Relaxed surfaces of AuAg2Li3Ga6O12 (P-31m)

Miller indices refer to the conventional cell with roughly a = 5.1 Å, c = 11.0 Å. A slab's termination, or an adsorbate's site, needn't be the most stable one. Unless it was free, the lattice is the bulk crystal's, which may come from another functional.

A (2-1-12) slab (10 Ag, 5 Au, 30 Ga, 15 Li and 60 O atoms), relaxed in r2SCAN:
120
Lattice="8.8463 0 0 0 12.1391 0 0 0 25.458" pbc="T T F"
O 2.949 8 7.208
O 5.897 8 7.208
O 0 8.13 7.336
Ga 4.423 6.931 7.714
Ga 1.48 6.97 7.747
Ga 7.366 6.97 7.747
O 0 5.598 7.895
O 2.966 5.519 7.982
O 5.881 5.519 7.982
Ag 2.945 9.996 8.007
Ag 5.901 9.996 8.007
Li 1.531 3.966 8.104
Li 4.423 3.975 8.139
Li 7.315 3.966 8.104
Au 0 10.038 8.058
O 0 2.365 8.291
O 2.951 2.418 8.324
O 5.895 2.418 8.324
Ga 1.485 1.229 8.669
Ga 4.423 1.239 8.68
Ga 7.361 1.229 8.669
O 0 11.966 8.817
O 2.949 12.021 8.822
O 5.898 12.021 8.822
O 1.475 6.987 9.673
O 7.371 6.987 9.673
O 4.423 7.054 9.677
Ga 0 5.729 9.933
Ga 2.943 5.722 9.95
Ga 5.904 5.722 9.95
O 4.423 4.394 10.243
O 1.451 4.386 10.253
O 7.395 4.386 10.253
Li 2.941 2.9 10.445
Li 5.906 2.9 10.445
Ag 1.474 8.959 10.415
Au 4.423 8.955 10.417
Ag 7.372 8.959 10.415
Li 0 2.9 10.451
O 1.463 1.33 10.621
O 4.423 1.308 10.636
O 7.383 1.33 10.621
Ga 0 12.129 10.888
Ga 2.941 12.126 10.863
Ga 5.905 12.126 10.863
O 4.423 10.846 11.189
O 1.476 10.905 11.223
O 7.371 10.905 11.223
O 0 5.938 11.945
O 2.95 5.873 11.913
O 5.896 5.873 11.913
Ga 4.423 4.63 12.249
Ga 1.482 4.633 12.262
Ga 7.365 4.633 12.262
O 0 3.32 12.548
O 2.962 3.304 12.575
O 5.884 3.304 12.575
Li 1.487 1.772 12.729
Li 4.423 1.772 12.729
Li 7.359 1.772 12.729
Au 0 7.841 12.729
Ag 2.947 7.841 12.729
Ag 5.899 7.841 12.729
O 0 0.224 12.91
O 2.962 0.239 12.883
O 5.884 0.239 12.883
Ga 1.482 11.049 13.196
Ga 7.365 11.049 13.196
Ga 4.423 11.052 13.209
O 0 9.745 13.513
O 2.95 9.81 13.545
O 5.896 9.81 13.545
O 1.476 4.778 14.235
O 7.371 4.778 14.235
O 4.423 4.836 14.269
Ga 0 3.554 14.57
Ga 2.941 3.557 14.595
Ga 5.905 3.557 14.595
O 1.463 2.213 14.837
O 4.423 2.236 14.822
O 7.383 2.213 14.837
Li 0 0.644 15.007
Li 2.941 0.643 15.013
Li 5.906 0.643 15.013
Ag 1.474 6.724 15.043
Au 4.423 6.728 15.041
Ag 7.372 6.724 15.043
O 1.451 11.296 15.205
O 4.423 11.289 15.215
O 7.395 11.296 15.205
Ga 0 9.954 15.525
Ga 2.943 9.961 15.508
Ga 5.904 9.961 15.508
O 4.423 8.628 15.781
O 1.475 8.696 15.785
O 7.371 8.696 15.785
O 0 3.717 16.641
O 2.949 3.662 16.636
O 5.898 3.662 16.636
Ga 1.485 2.315 16.788
Ga 4.423 2.305 16.778
Ga 7.361 2.315 16.788
O 2.951 1.126 17.134
O 5.895 1.126 17.134
O 0 1.179 17.167
Li 4.423 11.708 17.319
Au 0 5.645 17.4
Li 1.531 11.717 17.354
Li 7.315 11.717 17.354
Ag 2.945 5.686 17.451
Ag 5.901 5.686 17.451
O 2.966 10.163 17.476
O 5.881 10.163 17.476
O 0 10.084 17.563
Ga 1.48 8.713 17.711
Ga 7.366 8.713 17.711
Ga 4.423 8.752 17.744
O 0 7.552 18.122
O 2.949 7.683 18.25
O 5.897 7.683 18.25

A (2-1-13) slab (10 Ag, 5 Au, 30 Ga, 15 Li and 60 O atoms), relaxed in r2SCAN with the first 48 atoms held:
120
Lattice="8.8463 0 0 4.4231 13.4151 0 0 0 24.001" pbc="T T F"
Au 4.423 7.582 10.512
Ag 7.372 7.582 10.512
Ag 10.321 7.582 10.512
O 2.949 4.376 11.393
O 5.898 4.376 11.393
O 8.846 4.433 11.433
Ga 1.482 3.079 11.533
Ga 4.423 3.087 11.522
Ga 7.364 3.079 11.533
O 4.423 11.979 11.519
O 7.388 11.994 11.497
O 10.305 11.994 11.497
Li 1.474 0.145 11.56
Li 4.423 0.145 11.56
Li 7.372 0.145 11.56
O 2.965 1.71 11.623
O 5.882 1.71 11.623
O 8.846 1.726 11.601
Ga 5.905 10.625 11.587
Ga 8.846 10.618 11.598
Ga 11.787 10.625 11.587
O 4.423 9.272 11.688
O 7.372 9.329 11.728
O 10.321 9.329 11.728
Ag 2.949 6.123 12.608
Ag 5.898 6.123 12.608
Au 8.846 6.123 12.608
O 1.474 2.917 13.489
O 7.372 2.917 13.489
O 4.423 2.975 13.529
Ga 2.941 1.621 13.63
Ga 5.905 1.621 13.63
Ga 8.846 1.629 13.619
O 5.882 10.536 13.593
O 8.846 10.521 13.616
O 11.811 10.536 13.593
O 1.459 0.252 13.72
O 4.423 0.268 13.697
O 7.388 0.252 13.72
Ga 4.423 9.159 13.694
Ga 7.364 9.167 13.683
Ga 10.328 9.167 13.683
Li 4.423 12.102 13.656
Li 7.372 12.102 13.656
Li 10.321 12.102 13.656
O 8.846 7.813 13.784
O 2.949 7.871 13.824
O 5.898 7.871 13.824
O 2.948 7.278 7.181
O 5.899 7.278 7.181
Li 1.492 2.914 7.347
Li 7.354 2.914 7.347
O 8.846 7.344 7.275
O 2.949 1.51 7.388
O 5.898 1.51 7.388
O 8.846 1.511 7.376
Li 4.423 2.936 7.373
O 8.846 4.767 7.405
Ga 1.472 0.208 7.532
Ga 4.423 0.206 7.529
Ga 7.374 0.208 7.532
O 2.964 4.707 7.458
O 5.882 4.707 7.458
Ga 4.423 6.108 7.456
Ga 7.364 6.121 7.482
Ga 10.328 6.121 7.482
O 4.423 12.348 7.52
O 7.368 12.351 7.515
O 10.324 12.351 7.515
Ag 5.913 9.063 8.3
Ag 11.78 9.063 8.3
Au 8.846 9.036 8.392
Ga 2.94 4.509 9.415
Ga 5.906 4.509 9.415
Ga 8.846 4.521 9.397
O 7.372 5.825 9.391
O 10.321 5.825 9.391
O 4.423 5.887 9.408
Ga 4.423 12.071 9.428
Ga 7.364 12.075 9.422
Ga 10.329 12.075 9.422
O 1.472 0.039 9.531
O 4.423 0.021 9.524
O 7.374 0.039 9.531
Li 2.946 1.547 9.472
Li 5.901 1.547 9.472
Li 8.846 1.565 9.474
O 1.454 3.174 9.542
O 4.423 3.187 9.525
O 7.393 3.174 9.542
O 5.898 10.742 9.601
O 8.846 10.712 9.578
O 11.795 10.742 9.601
Au 4.423 4.688 14.734
Ag 7.395 4.778 14.721
Ag 10.297 4.778 14.721
Ga 4.423 0.01 15.622
Ga 5.907 13.414 15.633
Ga 11.785 13.414 15.633
O 2.95 1.346 15.7
O 5.896 1.346 15.7
O 8.846 1.345 15.724
Ga 2.94 7.621 15.708
Ga 5.906 7.621 15.708
Ga 8.846 7.653 15.731
O 7.389 9.059 15.694
O 10.304 9.059 15.694
Li 8.846 10.639 15.717
Li 5.955 10.651 15.749
Li 11.738 10.651 15.749
O 4.423 8.946 15.794
O 4.423 12.204 15.821
O 7.377 12.191 15.797
O 10.316 12.191 15.797
O 4.423 6.353 15.908
O 7.37 6.491 16.069
O 10.323 6.491 16.069
Ag 2.847 3.333 16.615
Ag 5.999 3.333 16.615
Au 8.846 3.295 16.63
